Relaxed structures: Pnma GdScO3(110) on P63mc BeO(0001)A

1 cell of GdScO3(110) on 8 of BeO(0001)A, with [001] along [11-20]; the film is strained by −1.4% and −4.7% in the plane and +2.3% along its normal. The learned potential PET-MAD placed the film on the substrate, for up to three pairs of terminations. DFT then relaxed up to 6 Å on each side of the interface, with the rest of the substrate held and the rest of the film rigid, and the same atoms of each slab alone.

The interface (72 Be, 16 Gd, 120 O and 16 Sc atoms), relaxed in r2SCAN+rVV10:
224
Lattice="5.3774 0 0 0 9.3139 0 0 0 51.84" pbc="T T F"
Be 4.034 2.332 6.643
Be 1.345 6.989 6.643
O 4.033 0.873 7.208
O 2.77 3.061 7.208
O 5.297 3.062 7.209
O 1.344 5.53 7.208
O 0.081 7.718 7.208
O 2.608 7.719 7.209
O 1.344 0.78 7.364
O 4.033 5.437 7.364
Be 1.344 3.884 7.599
Be 4.033 8.541 7.599
Be 0.093 1.503 7.862
Be 2.596 1.503 7.859
Be 4.033 3.991 7.859
Be 2.781 6.16 7.862
Be 5.285 6.16 7.859
Be 1.344 8.648 7.859
O 1.343 3.883 9.348
O 4.032 8.54 9.348
O 2.688 1.554 9.472
O 5.376 1.554 9.473
O 4.032 3.882 9.472
O 2.687 6.211 9.473
O 5.376 6.211 9.472
O 1.343 8.539 9.472
Be 1.344 0.777 10.006
Be 4.032 0.769 9.97
Be 0.006 3.111 9.971
Be 2.68 3.111 9.971
Be 1.343 5.426 9.97
Be 4.032 5.434 10.006
Be 2.695 7.768 9.971
Be 5.369 7.768 9.971
O 1.344 0.776 11.621
O 4.033 0.776 11.621
O 0 3.105 11.621
O 2.689 3.105 11.621
O 1.344 5.433 11.621
O 4.033 5.433 11.621
O 0 7.762 11.621
O 2.689 7.762 11.621
Be 0 1.552 12.155
Be 2.689 1.552 12.155
Be 1.344 3.881 12.155
Be 4.033 3.881 12.155
Be 0 6.209 12.155
Be 2.689 6.209 12.155
Be 1.344 8.538 12.155
Be 4.033 8.538 12.155
O 0 1.552 13.805
O 2.689 1.552 13.805
O 1.344 3.881 13.805
O 4.033 3.881 13.805
O 0 6.209 13.805
O 2.689 6.209 13.805
O 1.344 8.538 13.805
O 4.033 8.538 13.805
Be 1.344 0.776 14.338
Be 4.033 0.776 14.338
Be 0 3.105 14.338
Be 2.689 3.105 14.338
Be 1.344 5.433 14.338
Be 4.033 5.433 14.338
Be 0 7.762 14.338
Be 2.689 7.762 14.338
O 1.344 0.776 15.988
O 4.033 0.776 15.988
O 0 3.105 15.988
O 2.689 3.105 15.988
O 1.344 5.433 15.988
O 4.033 5.433 15.988
O 0 7.762 15.988
O 2.689 7.762 15.988
Be 0 1.552 16.521
Be 2.689 1.552 16.521
Be 1.344 3.881 16.521
Be 4.033 3.881 16.521
Be 0 6.209 16.521
Be 2.689 6.209 16.521
Be 1.344 8.538 16.521
Be 4.033 8.538 16.521
O 0 1.552 18.171
O 2.689 1.552 18.171
O 1.344 3.881 18.171
O 4.033 3.881 18.171
O 0 6.209 18.171
O 2.689 6.209 18.171
O 1.344 8.538 18.171
O 4.033 8.538 18.171
Be 1.344 0.776 18.704
Be 4.033 0.776 18.704
Be 0 3.105 18.704
Be 2.689 3.105 18.704
Be 1.344 5.433 18.704
Be 4.033 5.433 18.704
Be 0 7.762 18.704
Be 2.689 7.762 18.704
O 1.344 0.776 20.354
O 4.033 0.776 20.354
O 0 3.105 20.354
O 2.689 3.105 20.354
O 1.344 5.433 20.354
O 4.033 5.433 20.354
O 0 7.762 20.354
O 2.689 7.762 20.354
Be 0 1.552 20.887
Be 2.689 1.552 20.887
Be 1.344 3.881 20.887
Be 4.033 3.881 20.887
Be 0 6.209 20.887
Be 2.689 6.209 20.887
Be 1.344 8.538 20.887
Be 4.033 8.538 20.887
O 2.671 1.556 22.534
O 5.366 1.551 22.498
O 1.343 3.887 22.525
O 4.031 3.889 22.536
O 2.699 6.203 22.509
O 1.338 8.529 22.528
O 4.043 8.528 22.526
O 0.013 6.22 22.569
Be 1.3 0.761 23.011
Be 4.024 5.453 23.007
Be 4.044 0.75 23.056
Be 0.041 3.09 23.116
Be 2.652 3.141 23.078
Be 1.402 5.406 23.145
Be 2.705 7.749 23.103
Be 5.373 7.791 23.106
O 1.309 0.792 24.634
O 3.98 0.813 24.652
Be 2.651 1.592 24.736
O 2.739 3.092 24.722
O 5.317 3.062 24.703
O 4.068 5.42 24.677
O 2.672 7.709 24.678
Be 4.049 3.854 24.788
O 1.401 5.504 24.752
Be 0.067 6.159 24.834
O 0.059 7.721 24.835
Be 5.334 1.591 25.217
Be 1.421 8.562 25.197
Be 2.724 6.172 25.302
Gd 3.947 8.596 26.373
O 5.117 1.327 26.801
O 1.722 8.767 26.773
O 3.057 6.356 26.956
Sc 4.103 2.683 27.841
Sc 1.31 6.997 27.766
O 4.961 8.078 28.383
O 0.485 5.372 28.535
Gd 1.073 0.672 28.587
O 3.256 1.161 28.906
O 3.028 3.872 29.039
O 0.148 2.655 29.136
Gd 3.863 5.919 29.171
O 2.211 7.762 29.406
Sc 1.237 4.153 30
Sc 3.89 8.818 30.063
O 0.186 0.443 30.711
Gd 3.983 2.449 30.955
O 4.54 7.14 31.009
O 2.229 5.54 31.218
O 4.958 4.431 31.285
O 1.862 2.802 31.481
Gd 1.282 7.519 31.556
O 2.872 0.126 31.754
Sc 1.193 1.131 32.42
Sc 3.882 5.788 32.42
O 4.901 2.169 33.059
Gd 1.1 4.036 33.314
O 0.509 8.728 33.355
O 0.166 5.978 33.641
O 2.855 7.204 33.574
O 3.197 4.457 33.866
Gd 3.787 9.146 33.903
O 2.212 1.702 34.157
Sc 3.882 2.738 34.794
Sc 1.193 7.393 34.794
O 0.175 3.774 35.435
O 4.565 1.022 35.73
Gd 3.975 5.643 35.689
O 2.22 8.81 35.948
O 4.908 7.586 36.015
O 1.877 6.063 36.24
Gd 1.287 1.44 36.276
O 2.863 3.31 36.532
Sc 1.193 4.344 37.17
Sc 3.882 9.001 37.17
O 4.901 5.382 37.81
O 0.509 2.627 38.106
Gd 1.1 7.249 38.064
O 2.855 1.103 38.324
O 0.166 9.191 38.391
O 3.197 7.671 38.617
Gd 3.787 3.046 38.654
O 2.212 4.915 38.907
Sc 1.193 1.293 39.545
Sc 3.882 5.952 39.545
O 0.192 6.974 40.144
O 4.587 4.255 40.442
Gd 3.972 8.887 40.385
O 4.904 1.515 40.722
O 2.279 2.675 40.66
O 1.89 9.261 40.947
Gd 1.296 4.602 40.986
O 2.879 6.589 41.26
Sc 1.188 7.559 41.819
Sc 3.942 2.924 41.956
O 4.896 8.611 42.492
Gd 1.227 1.155 42.76
O 0.357 3.157 42.902
O 2.858 4.428 42.891
O 0.473 5.895 42.927
O 3.207 1.667 43.395
Gd 3.712 6.411 43.404
O 2.276 8.23 43.534
Sc 1.341 4.462 44.092
Sc 4.078 0.062 44.178
O 0.505 0.602 44.822
O 2.098 5.848 45.227
O 4.44 7.594 45.181
Gd 1.154 7.795 45.324

The strained slab of Pnma GdScO3(110) alone (16 Gd, 48 O and 16 Sc atoms), relaxed in r2SCAN+rVV10:
80
Lattice="5.3774 0 0 0 9.3139 0 0 0 32" pbc="T T F"
Gd 3.853 8.574 6.581
O 4.812 1.242 6.703
O 1.731 8.758 6.715
O 3.177 6.439 7.116
Sc 4.039 2.612 7.844
Sc 1.384 6.997 7.752
O 4.959 8.127 8.414
Gd 1.025 0.652 8.541
O 0.534 5.402 8.561
O 3.199 1.142 8.972
O 0.156 2.648 9.064
O 3.03 3.865 9.058
Gd 3.9 5.902 9.216
O 2.202 7.787 9.434
Sc 1.245 4.138 10.002
Sc 3.87 8.825 10.123
O 0.182 0.468 10.71
Gd 3.98 2.453 10.963
O 4.539 7.149 11.046
O 2.224 5.532 11.24
O 4.955 4.429 11.282
O 1.86 2.799 11.5
Gd 1.281 7.51 11.573
O 2.867 0.122 11.799
Sc 1.186 1.127 12.438
Sc 3.875 5.784 12.438
O 4.894 2.164 13.078
Gd 1.093 4.032 13.332
O 0.502 8.724 13.373
O 2.848 7.199 13.592
O 0.159 5.974 13.659
O 3.19 4.453 13.884
Gd 3.78 9.142 13.921
O 2.205 1.698 14.175
Sc 3.875 2.734 14.813
Sc 1.186 7.389 14.812
O 0.168 3.769 15.453
O 4.558 1.018 15.748
Gd 3.968 5.638 15.707
O 4.901 7.582 16.034
O 2.213 8.805 15.966
Gd 1.28 1.436 16.294
O 1.87 6.059 16.258
O 2.857 3.306 16.55
Sc 1.186 4.34 17.189
Sc 3.875 8.997 17.188
O 4.894 5.378 17.828
O 0.502 2.623 18.124
Gd 1.093 7.245 18.082
O 2.848 1.098 18.342
O 0.159 9.187 18.409
O 3.19 7.666 18.635
Gd 3.78 3.041 18.672
O 2.205 4.911 18.925
Sc 1.186 1.288 19.563
Sc 3.875 5.947 19.563
O 0.185 6.97 20.162
Gd 3.965 8.883 20.403
O 4.58 4.251 20.46
O 4.897 1.511 20.74
O 2.272 2.671 20.679
Gd 1.289 4.597 21.004
O 1.883 9.257 20.965
O 2.872 6.584 21.278
Sc 1.181 7.555 21.837
Sc 3.935 2.919 21.974
O 4.889 8.607 22.511
Gd 1.22 1.151 22.778
O 0.35 3.153 22.92
O 2.851 4.423 22.909
O 0.466 5.89 22.945
O 3.2 1.662 23.413
Gd 3.705 6.406 23.422
O 2.269 8.226 23.552
Sc 1.334 4.457 24.11
Sc 4.071 0.057 24.197
O 0.498 0.597 24.84
O 2.091 5.843 25.245
O 4.433 7.589 25.2
Gd 1.147 7.791 25.342

The interface (72 Be, 16 Gd, 120 O and 16 Sc atoms), relaxed in r2SCAN+rVV10:
224
Lattice="5.3774 0 0 0 9.3139 0 0 0 51.84" pbc="T T F"
O 1.344 0.777 6.778
O 2.69 3.108 6.777
O 5.375 3.108 6.778
O 4.032 5.434 6.778
O 0.001 7.765 6.777
O 2.686 7.765 6.778
Be 4.032 3.884 7.181
Be 1.343 8.541 7.181
Be 0.241 1.694 7.297
Be 2.448 1.693 7.295
Be 1.343 3.609 7.293
Be 2.929 6.351 7.297
Be 5.137 6.35 7.295
Be 4.032 8.266 7.293
O 2.703 1.545 8.874
O 5.363 1.545 8.874
O 1.344 3.898 8.873
O 4.032 3.882 8.923
O 0.014 6.202 8.874
O 2.674 6.202 8.874
O 1.344 8.539 8.923
O 4.033 8.555 8.873
Be 1.344 0.745 9.431
Be 4.033 0.777 9.428
Be 2.716 3.122 9.431
Be 5.35 3.122 9.431
Be 1.345 5.434 9.428
Be 4.033 5.402 9.431
Be 0.028 7.779 9.431
Be 2.661 7.779 9.431
O 1.344 0.776 11.066
O 4.033 0.776 11.066
O 0 3.105 11.066
O 2.689 3.105 11.066
O 1.344 5.433 11.066
O 4.033 5.433 11.066
O 0 7.762 11.066
O 2.689 7.762 11.066
Be 0 1.552 11.599
Be 2.689 1.552 11.599
Be 1.344 3.881 11.599
Be 4.033 3.881 11.599
Be 0 6.209 11.599
Be 2.689 6.209 11.599
Be 1.344 8.538 11.599
Be 4.033 8.538 11.599
O 0 1.552 13.249
O 2.689 1.552 13.249
O 1.344 3.881 13.249
O 4.033 3.881 13.249
O 0 6.209 13.249
O 2.689 6.209 13.249
O 1.344 8.538 13.249
O 4.033 8.538 13.249
Be 1.344 0.776 13.782
Be 4.033 0.776 13.782
Be 0 3.105 13.782
Be 2.689 3.105 13.782
Be 1.344 5.433 13.782
Be 4.033 5.433 13.782
Be 0 7.762 13.782
Be 2.689 7.762 13.782
O 1.344 0.776 15.432
O 4.033 0.776 15.432
O 0 3.105 15.432
O 2.689 3.105 15.432
O 1.344 5.433 15.432
O 4.033 5.433 15.432
O 0 7.762 15.432
O 2.689 7.762 15.432
Be 0 1.552 15.965
Be 2.689 1.552 15.965
Be 1.344 3.881 15.965
Be 4.033 3.881 15.965
Be 0 6.209 15.965
Be 2.689 6.209 15.965
Be 1.344 8.538 15.965
Be 4.033 8.538 15.965
O 0 1.552 17.615
O 2.689 1.552 17.615
O 1.344 3.881 17.615
O 4.033 3.881 17.615
O 0 6.209 17.615
O 2.689 6.209 17.615
O 1.344 8.538 17.615
O 4.033 8.538 17.615
Be 1.344 0.776 18.148
Be 4.033 0.776 18.148
Be 0 3.105 18.148
Be 2.689 3.105 18.148
Be 1.344 5.433 18.148
Be 4.033 5.433 18.148
Be 0 7.762 18.148
Be 2.689 7.762 18.148
O 1.344 0.776 19.798
O 4.033 0.776 19.798
O 0 3.105 19.798
O 2.689 3.105 19.798
O 1.344 5.433 19.798
O 4.033 5.433 19.798
O 0 7.762 19.798
O 2.689 7.762 19.798
Be 0 1.552 20.331
Be 2.689 1.552 20.331
Be 1.344 3.881 20.331
Be 4.033 3.881 20.331
Be 0 6.209 20.331
Be 2.689 6.209 20.331
Be 1.344 8.538 20.331
Be 4.033 8.538 20.331
O 5.362 1.532 21.948
O 2.697 1.556 21.936
O 5.362 6.217 21.936
O 4.049 3.874 21.958
O 2.699 6.237 21.991
O 1.351 8.526 21.976
O 4.019 8.539 21.991
O 1.348 3.868 22.054
Be 1.355 0.771 22.479
Be 4.006 0.764 22.535
Be 5.308 3.025 22.509
Be 2.778 3.058 22.49
Be 1.33 5.552 22.477
Be 5.363 7.755 22.518
Be 4.044 5.44 22.568
Be 2.695 7.794 22.627
Be 1.352 3.888 23.857
O 1.375 0.793 24.047
O 3.97 0.83 24.148
O 2.708 3.147 24.131
O 1.299 5.431 24.064
O 5.366 7.722 24.116
O 0.05 3.048 24.158
O 4.057 5.409 24.164
O 2.684 7.827 24.372
Be 0.016 1.299 24.741
Be 1.203 8.62 24.694
Be 2.606 1.617 24.804
Be 4.082 3.86 24.838
Be 2.678 6.171 24.759
Be 4.212 8.654 24.801
Be 5.356 6.214 24.852
O 0.043 0.045 25.892
O 2.502 5.739 26.18
O 2.249 1.806 26.337
O 4.335 3.61 26.39
O 0.039 6.137 26.427
Gd 1.194 3.989 26.549
Sc 3.869 5.518 27.505
Sc 1.2 0.502 27.578
Gd 3.719 2.43 28.331
O 2.316 4.263 28.351
O 0.532 2.054 28.656
O 3.212 6.953 28.669
O 2.819 0.462 28.808
O 0.356 8.614 28.943
O 4.999 4.671 29.133
Gd 1.129 6.567 29.086
Sc 3.911 8.369 29.847
Sc 1.188 3.623 29.962
O 2.88 2.637 30.517
Gd 1.305 0.694 30.765
O 1.829 5.317 30.877
O 4.938 6.924 31.045
O 2.267 8.061 31.15
O 4.566 0.367 31.338
Gd 3.969 4.961 31.34
O 0.162 3.04 31.612
Sc 3.871 2.035 32.267
Sc 1.182 6.692 32.267
O 2.201 0.998 32.907
O 3.187 3.752 33.203
Gd 3.778 8.444 33.161
O 0.155 5.277 33.421
O 2.843 6.502 33.488
O 0.498 8.023 33.713
Gd 1.087 3.334 33.75
O 4.889 1.464 34.004
Sc 1.182 0.428 34.642
Sc 3.871 5.087 34.642
O 2.853 8.707 35.282
Gd 1.276 6.837 35.537
O 1.866 2.144 35.577
O 4.898 3.671 35.795
O 2.208 4.894 35.863
Gd 3.965 1.726 36.123
O 4.555 6.417 36.087
O 0.164 9.17 36.379
Sc 1.182 3.479 37.018
Sc 3.871 8.136 37.018
O 2.201 7.098 37.657
Gd 3.778 5.231 37.912
O 3.187 0.539 37.953
O 0.155 2.064 38.172
O 2.843 3.289 38.239
Gd 1.087 0.121 38.501
O 0.498 4.81 38.464
O 4.889 7.565 38.755
Sc 3.871 1.874 39.392
Sc 1.182 6.529 39.393
O 2.87 5.506 39.991
Gd 1.273 3.593 40.232
O 1.887 8.225 40.29
O 4.957 0.491 40.508
O 2.204 1.651 40.57
O 4.568 3.219 40.794
Gd 3.974 7.879 40.833
O 0.179 5.892 41.107
Sc 3.866 4.921 41.666
Sc 1.242 0.243 41.804
O 2.196 3.869 42.34
Gd 3.905 2.011 42.608
O 3.035 0.009 42.75
O 0.159 8.053 42.739
O 3.151 6.585 42.774
O 0.508 1.5 43.242
Gd 1.012 6.07 43.251
O 4.954 4.25 43.381
Sc 4.019 8.018 43.94
Sc 1.379 3.105 44.026
O 3.183 2.565 44.669
O 1.741 4.887 45.029
O 4.776 6.633 45.075
Gd 3.832 4.685 45.171

The interface (72 Be, 16 Gd, 120 O and 16 Sc atoms), relaxed in r2SCAN+rVV10:
224
Lattice="5.3774 0 0 0 9.3139 0 0 0 51.84" pbc="T T F"
O 1.344 0.777 6.597
O 2.69 3.108 6.596
O 5.375 3.108 6.597
O 4.032 5.434 6.597
O 0.001 7.765 6.596
O 2.686 7.765 6.597
Be 4.032 3.884 7.001
Be 1.343 8.541 7.001
Be 0.241 1.694 7.117
Be 2.448 1.693 7.114
Be 1.343 3.609 7.112
Be 2.929 6.351 7.117
Be 5.137 6.35 7.114
Be 4.032 8.266 7.112
O 2.703 1.545 8.693
O 5.363 1.545 8.693
O 1.344 3.898 8.692
O 4.032 3.882 8.742
O 0.014 6.202 8.693
O 2.674 6.202 8.693
O 1.344 8.539 8.742
O 4.033 8.555 8.692
Be 4.033 0.777 9.247
Be 5.35 3.122 9.25
Be 1.345 5.434 9.247
Be 2.661 7.779 9.25
Be 1.344 0.745 9.25
Be 2.716 3.122 9.25
Be 4.033 5.402 9.25
Be 0.028 7.779 9.25
O 1.344 0.776 10.885
O 4.033 0.776 10.885
O 0 3.105 10.885
O 2.689 3.105 10.885
O 1.344 5.433 10.885
O 4.033 5.433 10.885
O 0 7.762 10.885
O 2.689 7.762 10.885
Be 0 1.552 11.418
Be 2.689 1.552 11.418
Be 1.344 3.881 11.418
Be 4.033 3.881 11.418
Be 0 6.209 11.418
Be 2.689 6.209 11.418
Be 1.344 8.538 11.418
Be 4.033 8.538 11.418
O 0 1.552 13.068
O 2.689 1.552 13.068
O 1.344 3.881 13.068
O 4.033 3.881 13.068
O 0 6.209 13.068
O 2.689 6.209 13.068
O 1.344 8.538 13.068
O 4.033 8.538 13.068
Be 1.344 0.776 13.601
Be 4.033 0.776 13.601
Be 0 3.105 13.601
Be 2.689 3.105 13.601
Be 1.344 5.433 13.601
Be 4.033 5.433 13.601
Be 0 7.762 13.601
Be 2.689 7.762 13.601
O 1.344 0.776 15.251
O 4.033 0.776 15.251
O 0 3.105 15.251
O 2.689 3.105 15.251
O 1.344 5.433 15.251
O 4.033 5.433 15.251
O 0 7.762 15.251
O 2.689 7.762 15.251
Be 0 1.552 15.784
Be 2.689 1.552 15.784
Be 1.344 3.881 15.784
Be 4.033 3.881 15.784
Be 0 6.209 15.784
Be 2.689 6.209 15.784
Be 1.344 8.538 15.784
Be 4.033 8.538 15.784
O 0 1.552 17.434
O 2.689 1.552 17.434
O 1.344 3.881 17.434
O 4.033 3.881 17.434
O 0 6.209 17.434
O 2.689 6.209 17.434
O 1.344 8.538 17.434
O 4.033 8.538 17.434
Be 1.344 0.776 17.967
Be 4.033 0.776 17.967
Be 0 3.105 17.967
Be 2.689 3.105 17.967
Be 1.344 5.433 17.967
Be 4.033 5.433 17.967
Be 0 7.762 17.967
Be 2.689 7.762 17.967
O 1.344 0.776 19.617
O 4.033 0.776 19.617
O 0 3.105 19.617
O 2.689 3.105 19.617
O 1.344 5.433 19.617
O 4.033 5.433 19.617
O 0 7.762 19.617
O 2.689 7.762 19.617
Be 0 1.552 20.151
Be 2.689 1.552 20.151
Be 1.344 3.881 20.151
Be 4.033 3.881 20.151
Be 0 6.209 20.151
Be 2.689 6.209 20.151
Be 1.344 8.538 20.151
Be 4.033 8.538 20.151
O 2.692 1.535 21.834
O 5.376 1.532 21.822
O 4.023 3.849 21.789
O 1.345 3.851 21.793
O 0.006 6.194 21.819
O 2.684 6.196 21.755
O 1.345 8.539 21.763
O 4.027 8.541 21.777
Be 3.994 5.377 22.247
Be 1.385 5.37 22.273
Be 0.001 7.84 22.3
Be 2.679 7.782 22.316
Be 1.334 0.75 22.387
Be 4.048 0.757 22.406
Be 2.678 3.081 22.39
Be 5.372 3.071 22.41
Be 0 6.212 23.831
O 1.353 5.436 23.925
O 4.021 5.447 23.863
O 0 7.744 23.9
O 2.666 7.715 23.912
O 1.367 0.695 24.021
O 5.359 3.092 24.021
O 4.023 0.714 24.081
O 2.663 3.06 24.056
Be 2.679 1.494 24.322
Be 2.696 6.206 24.255
Be 4.028 3.871 24.637
Be 3.994 8.379 24.648
Be 0.046 1.534 24.702
Be 1.28 3.844 24.724
Be 1.355 8.398 24.701
O 3.977 4.319 26.078
O 3.989 7.891 26.109
O 0.252 1.522 26.196
O 1.206 4.225 26.21
O 1.307 7.983 26.214
Gd 5.336 6.066 26.805
Sc 5.272 9.156 27.236
Sc 2.648 4.432 27.541
O 3.726 0.859 28.011
Gd 5.332 2.672 28.13
Gd 2.659 8.056 28.278
O 1.718 5.993 28.375
O 4.813 7.481 28.482
O 4.423 4.732 28.627
O 2.024 3.111 28.836
O 1.061 0.412 28.92
Sc 2.754 1.373 29.739
Sc 0.082 6.128 29.866
O 4.449 2.389 30.331
O 3.371 8.946 30.563
Gd 2.905 4.274 30.703
O 3.853 6.209 31.088
O 1.023 7.397 31.074
Gd 0.129 0.079 31.15
O 0.786 4.666 31.15
O 1.759 1.975 31.468
Sc 0.091 2.991 32.1
Sc 2.78 7.648 32.1
O 3.799 4.029 32.739
O 4.784 1.275 33.035
Gd 5.376 5.896 32.994
O 4.441 7.839 33.321
O 1.752 9.064 33.254
O 2.095 6.318 33.546
Gd 2.684 1.693 33.583
O 1.109 3.563 33.837
Sc 2.78 4.599 34.475
Sc 0.091 9.254 34.474
O 4.45 5.634 35.115
O 3.463 2.882 35.41
Gd 2.873 7.503 35.369
O 1.118 1.356 35.628
O 3.806 0.133 35.696
O 0.775 7.923 35.92
Gd 0.185 3.3 35.956
O 1.761 5.17 36.212
Sc 2.78 1.548 36.85
Sc 0.091 6.205 36.851
O 3.799 7.242 37.49
Gd 5.376 9.11 37.744
O 4.784 4.488 37.786
O 1.752 2.963 38.004
O 4.441 1.738 38.071
O 2.095 0.217 38.297
Gd 2.684 4.906 38.334
O 1.109 6.776 38.587
Sc 0.091 3.153 39.225
Sc 2.78 7.812 39.225
O 4.486 8.854 39.847
Gd 2.888 1.371 40.095
O 3.449 6.095 40.13
O 1.112 4.596 40.244
O 3.799 3.336 40.479
Gd 0.158 6.543 40.652
O 0.828 1.88 40.773
O 1.806 8.454 40.895
Sc 2.672 4.748 41.503
Sc 0.196 0.142 41.653
O 3.82 1.128 42.283
O 4.844 7.745 42.387
Gd 5.157 3.095 42.593
O 1.653 6.151 42.615
O 4.329 5.064 42.727
Gd 2.78 7.999 42.916
O 1.89 3.422 43.016
O 1.317 0.305 43.464
Sc 2.645 1.763 43.769
Sc 5.349 6.393 43.95
O 4.006 2.892 44.559
Gd 2.769 4.873 44.659
O 3.549 6.904 44.68
O 0.809 5.233 45.226

The strained slab of Pnma GdScO3(110) alone (16 Gd, 48 O and 16 Sc atoms), relaxed in r2SCAN+rVV10:
80
Lattice="5.3774 0 0 0 9.3139 0 0 0 33.6" pbc="T T F"
O 3.426 5.1 7.232
O 0.832 3.343 7.718
Gd 0.077 5.405 7.723
O 1.324 7.389 7.85
Sc 2.63 3.863 8.458
Sc 5.34 8.506 8.643
O 3.964 0.587 8.988
O 4.619 6.864 9.438
Gd 0.06 2.254 9.52
O 1.604 5.167 9.7
O 4.302 4.132 9.79
Gd 2.473 7.154 9.838
O 2.159 2.497 10.004
O 1.105 9.137 10.147
Sc 2.857 0.795 10.776
Sc 5.34 5.513 10.923
O 4.451 1.799 11.565
O 3.455 8.395 11.705
Gd 2.821 3.715 11.78
O 1.096 6.89 11.979
O 3.775 5.697 12.178
O 0.699 4.14 12.277
Gd 0.172 8.887 12.347
O 1.759 1.434 12.579
Sc 0.064 2.456 13.236
Sc 2.753 7.113 13.236
O 3.772 3.494 13.875
Gd 5.349 5.361 14.13
O 4.758 0.74 14.171
O 1.726 8.529 14.389
O 4.414 7.304 14.456
Gd 2.658 1.158 14.719
O 2.069 5.783 14.682
O 1.083 3.028 14.972
Sc 2.753 4.064 15.61
Sc 0.065 8.719 15.61
O 4.424 5.099 16.251
O 3.437 2.347 16.546
Gd 2.847 6.968 16.505
O 1.091 0.821 16.764
O 3.78 8.911 16.831
Gd 0.159 2.765 17.092
O 0.748 7.388 17.056
O 1.735 4.636 17.348
Sc 2.753 1.013 17.986
Sc 0.064 5.67 17.986
O 3.772 6.707 18.626
O 4.758 3.953 18.922
Gd 5.349 8.575 18.88
O 1.726 2.428 19.14
O 4.414 1.203 19.207
O 2.069 8.996 19.433
Gd 2.658 4.371 19.47
O 1.083 6.241 19.723
Sc 0.065 2.618 20.361
Sc 2.753 7.277 20.361
O 4.46 8.319 20.983
Gd 2.861 0.836 21.23
O 3.422 5.56 21.266
O 1.086 4.061 21.38
O 3.773 2.801 21.615
Gd 0.132 6.008 21.788
O 0.802 1.345 21.909
O 1.78 7.919 22.03
Sc 2.646 4.213 22.639
Sc 0.17 8.921 22.789
O 3.794 0.593 23.419
O 4.818 7.21 23.523
Gd 5.13 2.561 23.729
O 1.626 5.616 23.751
O 4.303 4.529 23.862
Gd 2.754 7.463 24.052
O 1.864 2.887 24.152
O 1.29 9.084 24.6
Sc 2.618 1.228 24.905
Sc 5.322 5.858 25.086
O 3.979 2.357 25.695
Gd 2.742 4.338 25.795
O 3.523 6.369 25.816
O 0.782 4.698 26.362
